Relaxed structures from a DFT study of the reaction MoO2Cl2 → MoO2Cl* + Cl* (dissociative adsorption) on bare Rh(111)

They can include metastable forms and reference structures, such as a clean host or a free molecule. Learned potentials proposed many of the starting structures, and made any amorphous part.

A slab (Rh64), relaxed in r2SCAN+rVV10 with the first 32 atoms held:
64
Lattice="10.7142 0 0 -5.3571 9.2788 0 0 0 27.5" pbc="T T F"
Rh 0 1.546 6
Rh 2.679 1.546 6
Rh 5.357 1.546 6
Rh 8.036 1.546 6
Rh -1.339 3.866 6
Rh 1.339 3.866 6
Rh 4.018 3.866 6
Rh 6.696 3.866 6
Rh -2.679 6.186 6
Rh 0 6.186 6
Rh 2.679 6.186 6
Rh 5.357 6.186 6
Rh -4.018 8.506 6
Rh -1.339 8.506 6
Rh 1.339 8.506 6
Rh 4.018 8.506 6
Rh 1.339 0.773 8.187
Rh 4.018 0.773 8.187
Rh 6.696 0.773 8.187
Rh 9.375 0.773 8.187
Rh 0 3.093 8.187
Rh 2.679 3.093 8.187
Rh 5.357 3.093 8.187
Rh 8.036 3.093 8.187
Rh -1.339 5.413 8.187
Rh 1.339 5.413 8.187
Rh 4.018 5.413 8.187
Rh 6.696 5.413 8.187
Rh -2.679 7.732 8.187
Rh 0 7.732 8.187
Rh 2.679 7.732 8.187
Rh 5.357 7.732 8.187
Rh 0 0 10.333
Rh 2.678 0 10.333
Rh 5.357 0 10.333
Rh 8.035 0 10.333
Rh -1.34 2.32 10.333
Rh 1.339 2.32 10.333
Rh 4.017 2.32 10.333
Rh 6.696 2.32 10.333
Rh -2.679 4.639 10.333
Rh 0 4.639 10.333
Rh 2.678 4.639 10.333
Rh 5.357 4.639 10.333
Rh -4.018 6.959 10.333
Rh -1.34 6.959 10.333
Rh 1.339 6.959 10.333
Rh 4.018 6.959 10.333
Rh 0 1.547 12.491
Rh 2.678 1.547 12.491
Rh 5.357 1.546 12.491
Rh 8.036 1.547 12.491
Rh -1.34 3.866 12.491
Rh 1.339 3.866 12.491
Rh 4.017 3.866 12.491
Rh 6.696 3.866 12.491
Rh -2.679 6.186 12.491
Rh 0 6.186 12.491
Rh 2.678 6.186 12.49
Rh 5.357 6.186 12.491
Rh -4.018 8.505 12.491
Rh -1.339 8.506 12.491
Rh 1.339 8.506 12.491
Rh 4.018 8.505 12.491

A slab (Rh64, net moment 0.5 μB), relaxed in r2SCAN+rVV10 with the first 32 atoms held:
64
Lattice="10.7142 0 0 -5.3571 9.2788 0 0 0 27.5" pbc="T T F"
Rh 0 1.546 6
Rh 2.679 1.546 6
Rh 5.357 1.546 6
Rh 8.036 1.546 6
Rh -1.339 3.866 6
Rh 1.339 3.866 6
Rh 4.018 3.866 6
Rh 6.696 3.866 6
Rh -2.679 6.186 6
Rh 0 6.186 6
Rh 2.679 6.186 6
Rh 5.357 6.186 6
Rh -4.018 8.506 6
Rh -1.339 8.506 6
Rh 1.339 8.506 6
Rh 4.018 8.506 6
Rh 1.339 0.773 8.187
Rh 4.018 0.773 8.187
Rh 6.696 0.773 8.187
Rh 9.375 0.773 8.187
Rh 0 3.093 8.187
Rh 2.679 3.093 8.187
Rh 5.357 3.093 8.187
Rh 8.036 3.093 8.187
Rh -1.339 5.413 8.187
Rh 1.339 5.413 8.187
Rh 4.018 5.413 8.187
Rh 6.696 5.413 8.187
Rh -2.679 7.732 8.187
Rh 0 7.732 8.187
Rh 2.679 7.732 8.187
Rh 5.357 7.732 8.187
Rh 0 0 10.341
Rh 2.678 0 10.341
Rh 5.357 0 10.341
Rh 8.035 0 10.341
Rh -1.339 2.32 10.341
Rh 1.339 2.32 10.341
Rh 4.018 2.32 10.341
Rh 6.696 2.32 10.341
Rh -2.679 4.639 10.341
Rh 0 4.639 10.341
Rh 2.679 4.639 10.341
Rh 5.357 4.639 10.341
Rh -4.018 6.959 10.341
Rh -1.339 6.959 10.341
Rh 1.339 6.959 10.341
Rh 4.018 6.959 10.341
Rh 0 1.547 12.5
Rh 2.678 1.546 12.5
Rh 5.357 1.546 12.501
Rh 8.036 1.547 12.5
Rh -1.34 3.866 12.5
Rh 1.339 3.866 12.5
Rh 4.018 3.866 12.5
Rh 6.696 3.866 12.5
Rh -2.679 6.186 12.5
Rh 0 6.186 12.5
Rh 2.678 6.186 12.5
Rh 5.357 6.186 12.5
Rh -4.018 8.505 12.5
Rh -1.339 8.506 12.5
Rh 1.339 8.506 12.5
Rh 4.018 8.506 12.5

A slab (Cl2MoO2Rh64, net moment 1.4 μB), relaxed in r2SCAN+rVV10 with the first 32 atoms held:
69
Lattice="10.7142 0 0 -5.3571 9.2788 0 0 0 27.5" pbc="T T F"
Rh 0 1.546 6
Rh 2.679 1.546 6
Rh 5.357 1.546 6
Rh 8.036 1.546 6
Rh -1.339 3.866 6
Rh 1.339 3.866 6
Rh 4.018 3.866 6
Rh 6.696 3.866 6
Rh -2.679 6.186 6
Rh 0 6.186 6
Rh 2.679 6.186 6
Rh 5.357 6.186 6
Rh -4.018 8.506 6
Rh -1.339 8.506 6
Rh 1.339 8.506 6
Rh 4.018 8.506 6
Rh 1.339 0.773 8.187
Rh 4.018 0.773 8.187
Rh 6.696 0.773 8.187
Rh 9.375 0.773 8.187
Rh 0 3.093 8.187
Rh 2.679 3.093 8.187
Rh 5.357 3.093 8.187
Rh 8.036 3.093 8.187
Rh -1.339 5.413 8.187
Rh 1.339 5.413 8.187
Rh 4.018 5.413 8.187
Rh 6.696 5.413 8.187
Rh -2.679 7.732 8.187
Rh 0 7.732 8.187
Rh 2.679 7.732 8.187
Rh 5.357 7.732 8.187
Rh 5.36 0.013 10.339
Rh 1.349 2.308 10.346
Rh 4.015 2.315 10.323
Rh 6.686 2.312 10.348
Rh 9.375 2.315 10.333
Rh 0.003 4.641 10.331
Rh 2.688 4.636 10.345
Rh 5.351 4.642 10.346
Rh 8.028 4.646 10.344
Rh -1.347 6.965 10.339
Rh 1.332 6.958 10.335
Rh 4.024 6.959 10.331
Rh -5.356 9.276 10.335
Rh 2.675 9.273 10.336
Rh 2.672 0.004 10.37
Rh -4.005 6.971 10.382
Rh 5.37 1.532 12.54
Rh 8.04 1.536 12.493
Rh -0.018 1.554 12.483
Rh 2.671 1.563 12.538
Rh -1.334 3.839 12.481
Rh 1.315 3.879 12.478
Rh 4.017 3.887 12.536
Rh 6.713 3.858 12.477
Rh 0.028 6.171 12.491
Rh 2.677 6.195 12.491
Rh 5.338 6.18 12.489
Rh -1.308 8.491 12.544
Rh 1.345 8.5 12.494
Rh 4 8.504 12.484
Rh -2.673 6.116 12.562
Rh -4.061 8.516 12.611
Cl 4.027 2.381 14.417
O -2.31 6.158 14.637
Mo -2.162 7.921 14.716
Cl -4.316 8.776 15.055
O -1.044 8.45 15.868

A slab (Cl2MoO2Rh64, net moment 1.8 μB), relaxed in r2SCAN+rVV10 with the first 32 atoms held:
69
Lattice="10.7142 0 0 -5.3571 9.2788 0 0 0 27.5" pbc="T T F"
Rh 0 1.546 6
Rh 2.679 1.546 6
Rh 5.357 1.546 6
Rh 8.036 1.546 6
Rh -1.339 3.866 6
Rh 1.339 3.866 6
Rh 4.018 3.866 6
Rh 6.696 3.866 6
Rh -2.679 6.186 6
Rh 0 6.186 6
Rh 2.679 6.186 6
Rh 5.357 6.186 6
Rh -4.018 8.506 6
Rh -1.339 8.506 6
Rh 1.339 8.506 6
Rh 4.018 8.506 6
Rh 1.339 0.773 8.187
Rh 4.018 0.773 8.187
Rh 6.696 0.773 8.187
Rh 9.375 0.773 8.187
Rh 0 3.093 8.187
Rh 2.679 3.093 8.187
Rh 5.357 3.093 8.187
Rh 8.036 3.093 8.187
Rh -1.339 5.413 8.187
Rh 1.339 5.413 8.187
Rh 4.018 5.413 8.187
Rh 6.696 5.413 8.187
Rh -2.679 7.732 8.187
Rh 0 7.732 8.187
Rh 2.679 7.732 8.187
Rh 5.357 7.732 8.187
Rh 2.681 -0.001 10.335
Rh 5.366 -0.001 10.334
Rh 4.023 2.312 10.331
Rh -2.678 4.639 10.328
Rh -0.001 4.644 10.334
Rh 2.679 4.646 10.334
Rh 5.356 4.639 10.335
Rh -4.019 6.963 10.331
Rh 1.348 6.965 10.33
Rh 4.015 6.966 10.345
Rh 5.35 9.278 10.345
Rh 1.348 2.309 10.359
Rh 6.687 2.301 10.373
Rh 9.36 2.308 10.36
Rh -1.334 6.981 10.365
Rh 2.688 9.275 10.375
Rh 0.008 1.567 12.484
Rh 2.637 1.574 12.519
Rh 5.361 1.576 12.511
Rh -1.327 3.889 12.489
Rh 1.333 3.877 12.491
Rh 4.015 3.897 12.487
Rh 6.697 3.895 12.487
Rh -2.672 6.178 12.49
Rh 0.006 6.177 12.501
Rh 2.67 6.16 12.493
Rh 5.374 6.161 12.486
Rh -4.016 8.488 12.48
Rh -1.337 8.467 12.534
Rh 1.33 8.47 12.547
Rh 8.051 1.619 12.574
Rh 4.074 8.467 12.606
Cl 3.942 0.8 14.369
O 7.741 1.54 14.647
Mo 2.275 9.05 14.697
Cl 4.448 8.242 15.035
O 1.205 8.455 15.861

A slab (Cl2MoO2Rh64, net moment 1.7 μB), relaxed in r2SCAN+rVV10 with the first 32 atoms held:
69
Lattice="10.7142 0 0 -5.3571 9.2788 0 0 0 27.5" pbc="T T F"
Rh 0 1.546 6
Rh 2.679 1.546 6
Rh 5.357 1.546 6
Rh 8.036 1.546 6
Rh -1.339 3.866 6
Rh 1.339 3.866 6
Rh 4.018 3.866 6
Rh 6.696 3.866 6
Rh -2.679 6.186 6
Rh 0 6.186 6
Rh 2.679 6.186 6
Rh 5.357 6.186 6
Rh -4.018 8.506 6
Rh -1.339 8.506 6
Rh 1.339 8.506 6
Rh 4.018 8.506 6
Rh 1.339 0.773 8.187
Rh 4.018 0.773 8.187
Rh 6.696 0.773 8.187
Rh 9.375 0.773 8.187
Rh 0 3.093 8.187
Rh 2.679 3.093 8.187
Rh 5.357 3.093 8.187
Rh 8.036 3.093 8.187
Rh -1.339 5.413 8.187
Rh 1.339 5.413 8.187
Rh 4.018 5.413 8.187
Rh 6.696 5.413 8.187
Rh -2.679 7.732 8.187
Rh 0 7.732 8.187
Rh 2.679 7.732 8.187
Rh 5.357 7.732 8.187
Rh 2.679 0 10.33
Rh 5.357 0.008 10.331
Rh 8.035 0.002 10.338
Rh 4.018 2.329 10.349
Rh 9.369 2.321 10.331
Rh -0.001 4.636 10.335
Rh 8.026 4.642 10.329
Rh 4.026 6.95 10.349
Rh 1.345 6.958 10.333
Rh 6.694 6.957 10.341
Rh -5.356 9.277 10.33
Rh 1.355 2.312 10.361
Rh 6.672 2.316 10.36
Rh 2.695 4.635 10.36
Rh 5.356 4.648 10.376
Rh -1.345 6.97 10.359
Rh 2.63 1.549 12.519
Rh 5.394 1.535 12.519
Rh 8.048 1.55 12.5
Rh -0.018 1.556 12.49
Rh -1.339 3.865 12.499
Rh 1.31 3.874 12.493
Rh -2.653 6.179 12.486
Rh 0.005 6.175 12.49
Rh 2.655 6.198 12.487
Rh -4.035 8.519 12.479
Rh -1.334 8.457 12.514
Rh 1.365 8.49 12.489
Rh 4.003 8.529 12.485
Rh 3.957 3.876 12.57
Rh 6.746 3.852 12.557
Rh 5.362 6.256 12.592
Cl 3.994 0.681 14.358
O 4.109 3.746 14.648
Mo 5.771 4.352 14.708
Cl 5.575 6.659 15.038
O 6.719 3.594 15.882

A slab (Cl2MoO2Rh64, net moment 1.7 μB), relaxed in r2SCAN+rVV10 with the first 32 atoms held:
69
Lattice="10.7142 0 0 -5.3571 9.2788 0 0 0 27.5" pbc="T T F"
Rh 0 1.546 6
Rh 2.679 1.546 6
Rh 5.357 1.546 6
Rh 8.036 1.546 6
Rh -1.339 3.866 6
Rh 1.339 3.866 6
Rh 4.018 3.866 6
Rh 6.696 3.866 6
Rh -2.679 6.186 6
Rh 0 6.186 6
Rh 2.679 6.186 6
Rh 5.357 6.186 6
Rh -4.018 8.506 6
Rh -1.339 8.506 6
Rh 1.339 8.506 6
Rh 4.018 8.506 6
Rh 1.339 0.773 8.187
Rh 4.018 0.773 8.187
Rh 6.696 0.773 8.187
Rh 9.375 0.773 8.187
Rh 0 3.093 8.187
Rh 2.679 3.093 8.187
Rh 5.357 3.093 8.187
Rh 8.036 3.093 8.187
Rh -1.339 5.413 8.187
Rh 1.339 5.413 8.187
Rh 4.018 5.413 8.187
Rh 6.696 5.413 8.187
Rh -2.679 7.732 8.187
Rh 0 7.732 8.187
Rh 2.679 7.732 8.187
Rh 5.357 7.732 8.187
Rh 0 0.001 10.332
Rh 1.34 2.32 10.331
Rh 9.37 2.316 10.348
Rh 2.684 4.635 10.33
Rh 8.035 4.632 10.327
Rh -1.342 6.96 10.336
Rh 1.343 6.966 10.332
Rh 4.019 6.957 10.339
Rh 6.695 6.954 10.33
Rh 2.68 0.017 10.361
Rh 5.362 0.017 10.358
Rh 8.033 0.019 10.361
Rh 4.025 2.315 10.35
Rh 6.697 2.321 10.356
Rh 0.008 4.628 10.359
Rh 5.34 4.621 10.36
Rh 0.003 1.522 12.484
Rh 2.656 1.502 12.521
Rh -1.329 3.888 12.485
Rh 1.3 3.893 12.516
Rh 4.027 3.903 12.521
Rh -2.68 6.182 12.497
Rh -0.007 6.193 12.49
Rh 2.678 6.214 12.489
Rh 5.369 6.19 12.5
Rh -4.019 8.482 12.491
Rh -1.347 8.473 12.493
Rh 1.339 8.474 12.487
Rh 4.032 8.48 12.492
Rh 5.322 1.491 12.573
Rh 8.106 1.503 12.572
Rh 6.707 3.918 12.552
Cl 2.609 3.118 14.362
Mo 6.722 2.659 14.629
O 5.349 1.559 14.668
O 8.185 1.681 14.671
Cl 6.653 4.249 16.237

A slab (Cl2MoO2Rh64, net moment 1.8 μB), relaxed in r2SCAN+rVV10 with the first 32 atoms held:
69
Lattice="10.7142 0 0 -5.3571 9.2788 0 0 0 27.5" pbc="T T F"
Rh 0 1.546 6
Rh 2.679 1.546 6
Rh 5.357 1.546 6
Rh 8.036 1.546 6
Rh -1.339 3.866 6
Rh 1.339 3.866 6
Rh 4.018 3.866 6
Rh 6.696 3.866 6
Rh -2.679 6.186 6
Rh 0 6.186 6
Rh 2.679 6.186 6
Rh 5.357 6.186 6
Rh -4.018 8.506 6
Rh -1.339 8.506 6
Rh 1.339 8.506 6
Rh 4.018 8.506 6
Rh 1.339 0.773 8.187
Rh 4.018 0.773 8.187
Rh 6.696 0.773 8.187
Rh 9.375 0.773 8.187
Rh 0 3.093 8.187
Rh 2.679 3.093 8.187
Rh 5.357 3.093 8.187
Rh 8.036 3.093 8.187
Rh -1.339 5.413 8.187
Rh 1.339 5.413 8.187
Rh 4.018 5.413 8.187
Rh 6.696 5.413 8.187
Rh -2.679 7.732 8.187
Rh 0 7.732 8.187
Rh 2.679 7.732 8.187
Rh 5.357 7.732 8.187
Rh 2.68 0.002 10.337
Rh 5.357 0.007 10.331
Rh 8.033 0.002 10.329
Rh 10.713 0.001 10.331
Rh 1.345 2.322 10.331
Rh 0 4.635 10.336
Rh 2.687 4.641 10.327
Rh 8.026 4.641 10.344
Rh -1.347 6.959 10.333
Rh 4.021 6.958 10.339
Rh 4.045 2.313 10.362
Rh 6.694 2.332 10.355
Rh 9.356 2.313 10.361
Rh 5.364 4.64 10.373
Rh 6.681 6.948 10.362
Rh 1.346 6.969 10.359
Rh 5.322 1.538 12.534
Rh 8.08 1.546 12.519
Rh 0.02 1.555 12.491
Rh 2.668 1.551 12.5
Rh 3.977 3.847 12.548
Rh -1.31 3.873 12.488
Rh 1.34 3.864 12.496
Rh -2.657 6.204 12.486
Rh -0.004 6.174 12.49
Rh 2.656 6.181 12.482
Rh -4.004 8.531 12.49
Rh -1.365 8.491 12.488
Rh 1.334 8.453 12.51
Rh 4.037 8.523 12.479
Rh 6.741 3.873 12.616
Rh 5.359 6.268 12.556
Cl 6.703 0.653 14.369
O 4.89 6.251 14.613
Mo 4.897 4.48 14.697
Cl 7.15 3.936 15.035
O 3.88 3.832 15.88

A slab (Cl2MoO2Rh64, net moment 1.8 μB), relaxed in r2SCAN+rVV10 with the first 32 atoms held:
69
Lattice="10.7142 0 0 -5.3571 9.2788 0 0 0 27.5" pbc="T T F"
Rh 0 1.546 6
Rh 2.679 1.546 6
Rh 5.357 1.546 6
Rh 8.036 1.546 6
Rh -1.339 3.866 6
Rh 1.339 3.866 6
Rh 4.018 3.866 6
Rh 6.696 3.866 6
Rh -2.679 6.186 6
Rh 0 6.186 6
Rh 2.679 6.186 6
Rh 5.357 6.186 6
Rh -4.018 8.506 6
Rh -1.339 8.506 6
Rh 1.339 8.506 6
Rh 4.018 8.506 6
Rh 1.339 0.773 8.187
Rh 4.018 0.773 8.187
Rh 6.696 0.773 8.187
Rh 9.375 0.773 8.187
Rh 0 3.093 8.187
Rh 2.679 3.093 8.187
Rh 5.357 3.093 8.187
Rh 8.036 3.093 8.187
Rh -1.339 5.413 8.187
Rh 1.339 5.413 8.187
Rh 4.018 5.413 8.187
Rh 6.696 5.413 8.187
Rh -2.679 7.732 8.187
Rh 0 7.732 8.187
Rh 2.679 7.732 8.187
Rh 5.357 7.732 8.187
Rh 0.002 0.001 10.335
Rh 1.347 2.32 10.331
Rh 4.019 2.313 10.334
Rh 6.694 2.312 10.328
Rh 9.367 2.315 10.335
Rh 2.68 4.638 10.333
Rh 8.032 4.639 10.335
Rh -4.016 6.96 10.326
Rh -1.335 6.969 10.344
Rh 4.016 6.957 10.332
Rh 2.67 9.277 10.343
Rh 2.689 0.019 10.377
Rh 0.015 4.637 10.36
Rh 5.34 4.624 10.364
Rh 1.338 6.976 10.363
Rh -0.005 9.274 10.373
Rh -0.031 1.533 12.488
Rh 2.655 1.527 12.524
Rh 5.375 1.574 12.544
Rh 8.053 1.563 12.486
Rh -1.352 3.866 12.492
Rh 1.293 3.886 12.519
Rh 4.052 3.886 12.532
Rh 6.707 3.866 12.498
Rh -2.692 6.161 12.483
Rh -0.008 6.168 12.485
Rh 2.693 6.194 12.486
Rh 5.365 6.185 12.491
Rh -4.046 8.493 12.486
Rh 4.044 8.499 12.486
Rh -1.392 8.466 12.608
Rh 1.399 8.461 12.565
Cl 2.625 3.133 14.373
O 1.547 8.779 14.637
Mo 5.438 0.494 14.698
Cl -1.718 8.315 15.041
O 5.497 1.715 15.863

A slab (Cl2MoO2Rh64, net moment 1.6 μB), relaxed in r2SCAN+rVV10 with the first 32 atoms held:
69
Lattice="10.7142 0 0 -5.3571 9.2788 0 0 0 27.5" pbc="T T F"
Rh 0 1.546 6
Rh 2.679 1.546 6
Rh 5.357 1.546 6
Rh 8.036 1.546 6
Rh -1.339 3.866 6
Rh 1.339 3.866 6
Rh 4.018 3.866 6
Rh 6.696 3.866 6
Rh -2.679 6.186 6
Rh 0 6.186 6
Rh 2.679 6.186 6
Rh 5.357 6.186 6
Rh -4.018 8.506 6
Rh -1.339 8.506 6
Rh 1.339 8.506 6
Rh 4.018 8.506 6
Rh 1.339 0.773 8.187
Rh 4.018 0.773 8.187
Rh 6.696 0.773 8.187
Rh 9.375 0.773 8.187
Rh 0 3.093 8.187
Rh 2.679 3.093 8.187
Rh 5.357 3.093 8.187
Rh 8.036 3.093 8.187
Rh -1.339 5.413 8.187
Rh 1.339 5.413 8.187
Rh 4.018 5.413 8.187
Rh 6.696 5.413 8.187
Rh -2.679 7.732 8.187
Rh 0 7.732 8.187
Rh 2.679 7.732 8.187
Rh 5.357 7.732 8.187
Rh 2.671 -0.001 10.332
Rh -1.34 2.319 10.332
Rh 1.34 2.322 10.338
Rh 4.018 2.327 10.33
Rh 6.696 2.321 10.331
Rh 0.005 4.641 10.33
Rh -1.339 6.956 10.336
Rh 1.346 6.962 10.327
Rh 2.684 9.276 10.347
Rh 5.363 0.012 10.358
Rh 2.703 4.634 10.36
Rh 5.357 4.648 10.351
Rh 8.02 4.632 10.361
Rh 4.016 6.959 10.356
Rh 6.679 6.955 10.358
Rh 5.343 9.268 10.36
Rh 2.655 1.531 12.488
Rh 5.353 1.498 12.517
Rh 0.015 1.572 12.492
Rh 8.055 1.561 12.484
Rh -1.319 3.876 12.491
Rh 1.33 3.874 12.5
Rh 3.981 3.856 12.522
Rh 6.747 3.869 12.522
Rh -2.647 6.195 12.493
Rh 0.004 6.186 12.496
Rh -3.99 8.522 12.487
Rh -1.342 8.495 12.49
Rh 1.316 8.503 12.485
Rh 2.629 6.17 12.552
Rh 5.424 6.183 12.572
Rh 4.021 8.588 12.571
Cl 5.37 3.022 14.361
Mo 3.715 6.815 14.629
O 5.355 6.177 14.667
O 3.834 8.57 14.67
Cl 2.382 5.961 16.246
